Relaxed crystal structures

CsAuC2 (P4/mmm), relaxed in HSE06:
{"group": "P4/mmm", "cell": {"a": 4.842, "c": 5.206}, "sites": [["Cs", "1a", 0, 0, 0], ["Au", "1d", 0.5, 0.5, 0.5], ["C", "2h", 0.5, 0.5, 0.1186]]}

CsAuC2 (P42/mmc), relaxed in HSE06:
{"group": "P4_2/mmc", "cell": {"a": 5.196, "c": 9.149}, "sites": [["Cs", "2f", 0.5, 0.5, 0.25], ["Au", "2a", 0, 0, 0], ["C", "4j", 0.3812, 0, 0]]}

Cs2AgAuC4 (I4/mmm), relaxed in HSE06:
{"group": "I4/mmm", "cell": {"a": 6.846, "c": 10.521}, "sites": [["Cs", "4d", 0, 0.5, 0.25], ["Au", "2a", 0, 0, 0], ["Ag", "2b", 0, 0, 0.5], ["C", "4e", 0, 0, 0.189], ["C", "4e", 0, 0, 0.3065]]}

Cs3AuC4 (I4/mmm), relaxed in HSE06:
{"group": "I4/mmm", "cell": {"a": 6.606, "c": 12.967}, "sites": [["Cs", "4d", 0, 0.5, 0.25], ["Au", "2a", 0, 0, 0], ["Cs", "2b", 0, 0, 0.5], ["C", "4e", 0, 0, 0.1539], ["C", "4e", 0, 0, 0.2501]]}

Cs3AuC4 (R-3m), relaxed in HSE06:
{"group": "R-3m", "cell": {"a": 5.757, "c": 26.582}, "sites": [["Au", "3a", 0, 0, 0], ["Cs", "3b", 0, 0, 0.5], ["Cs", "6c", 0, 0, 0.2503], ["C", "6c", 0, 0, 0.0752], ["C", "6c", 0, 0, 0.1222]]}

CsBaAuC4 (I4mm), relaxed in HSE06:
{"group": "I4mm", "cell": {"a": 4.559, "c": 18.274}, "sites": [["Au", "2a", 0, 0, 0], ["C", "2a", 0, 0, 0.1089], ["C", "2a", 0, 0, 0.1773], ["C", "2a", 0, 0, 0.891], ["C", "2a", 0, 0, 0.8232], ["Ba", "2a", 0, 0, 0.6745], ["Cs", "2a", 0, 0, 0.369]]}

Cs3AuC4 (I-4m2), relaxed in HSE06:
{"group": "I-4m2", "cell": {"a": 4.787, "c": 22.125}, "sites": [["Au", "2a", 0, 0, 0], ["Cs", "2c", 0, 0.5, 0.25], ["Cs", "4e", 0, 0, 0.4033], ["C", "4e", 0, 0, 0.0906], ["C", "4e", 0, 0, 0.1471]]}

Cs3AuC4 (Pmmm), relaxed in HSE06:
{"group": "Pmmm", "cell": {"a": 4.558, "b": 5.008, "c": 11.349}, "sites": [["Cs", "1a", 0, 0, 0], ["Cs", "2r", 0, 0.5, 0.3101], ["Au", "1d", 0.5, 0, 0.5], ["C", "2s", 0.5, 0, 0.2134], ["C", "2s", 0.5, 0, 0.3234]]}
